Relaxed point defects in BLiZr6Cl12 (R-3)

Each is one defect in a periodic cell, named by the atoms that it adds and removes. Nearby atoms may have rearranged, and its site needn't be the most stable one. Unless it was free, the lattice is the bulk crystal's, which may come from another functional.

One Cl vacancy (B4Cl47Li4Zr24, net moment 1 μB), relaxed in r2SCAN+rVV10:
79
Lattice="6.5186 -11.2905 0 -19.5558 11.2905 0 6.5186 -3.7635 -11.9624" pbc="T T T"
Cl 5.076 -9.859 -11.959
Cl 8.489 -10.749 -11.949
Cl 7.509 -7.291 -11.914
Cl 2.974 -2.843 -11.902
Cl -0.502 -1.977 -11.95
Cl -3.921 -1.145 -11.93
Zr 6.054 -5.535 -10.663
Zr 11.8 -13.75 -10.633
Zr -4.792 -3.244 -10.635
Li -0.001 -7.521 -10.477
Zr 6.992 -9.513 -10.264
Zr 1.32 -1.302 -10.263
Zr -1.771 -0.482 -10.272
Cl 10.096 -12.212 -8.991
Cl 5.542 -7.752 -9.008
Cl 1.966 -6.982 -8.969
Cl -1.457 -6.098 -8.968
Cl 4.534 -4.311 -8.976
Cl -2.652 -2.563 -8.973
B 0.005 -0.005 -8.973
Cl -7.026 1.778 -8.969
Cl -11.557 6.081 -8.981
Cl 0.968 -3.545 -8.934
Cl -3.564 0.911 -8.94
Cl -10.458 2.613 -8.933
Zr 8.296 -10.812 -7.672
Zr 5.211 -9.997 -7.681
Zr -0.48 -1.779 -7.677
Li -13.065 7.387 -7.505
Zr 0.466 -5.75 -7.281
Zr -5.211 2.469 -7.283
Zr -8.292 3.275 -7.281
Cl 7.028 -9.32 -5.991
Cl 3.557 -8.45 -6.025
Cl 2.574 -4.909 -5.951
Cl -0.99 -3.991 -6.025
Cl -4.581 -3.23 -6.015
Cl -7.949 -2.357 -6.019
Cl 1.446 -1.435 -5.989
Cl -1.969 -0.54 -5.987
Cl -5.547 0.214 -5.973
Cl -9.094 1.14 -6.018
B -6.518 3.762 -5.986
Cl -13.555 5.514 -5.961
Cl -10.075 4.677 -5.945
Zr 1.776 -7.045 -4.691
Zr -1.306 -6.236 -4.69
Zr -6.983 1.98 -4.693
Li 6.515 -11.283 -4.477
Zr -6.05 -1.991 -4.304
Zr -11.731 6.231 -4.292
Zr -14.812 7.043 -4.297
Cl 5.06 -9.843 -2.961
Cl 3.939 -6.376 -3.031
Cl 0.512 -5.554 -3.003
Cl -2.959 -4.682 -3.034
Cl -0.518 -1.969 -2.978
Cl -3.949 -1.138 -2.965
Cl -7.495 -0.224 -3.045
Cl -11.069 0.555 -2.968
Cl -5.059 2.329 -3.006
Cl -8.478 3.214 -3.003
Cl -12.051 3.991 -2.952
B -13.041 7.528 -2.998
Cl -16.596 8.448 -2.971
Zr -4.744 -3.275 -1.709
Zr -7.832 -2.463 -1.706
Zr -13.506 5.749 -1.701
Li -6.511 3.755 -1.498
Zr -1.781 -0.475 -1.29
Zr -12.567 1.787 -1.28
Zr -18.245 9.995 -1.298
Cl -9.479 -0.923 -0.056
Cl -2.58 -2.601 -0.025
Cl -6.008 -1.782 -0.025
B 0.002 -0.006 -0.009
Cl -14.037 3.551 -0.043
Cl -11.58 6.104 -0.018
Cl -15.005 6.987 -0.018
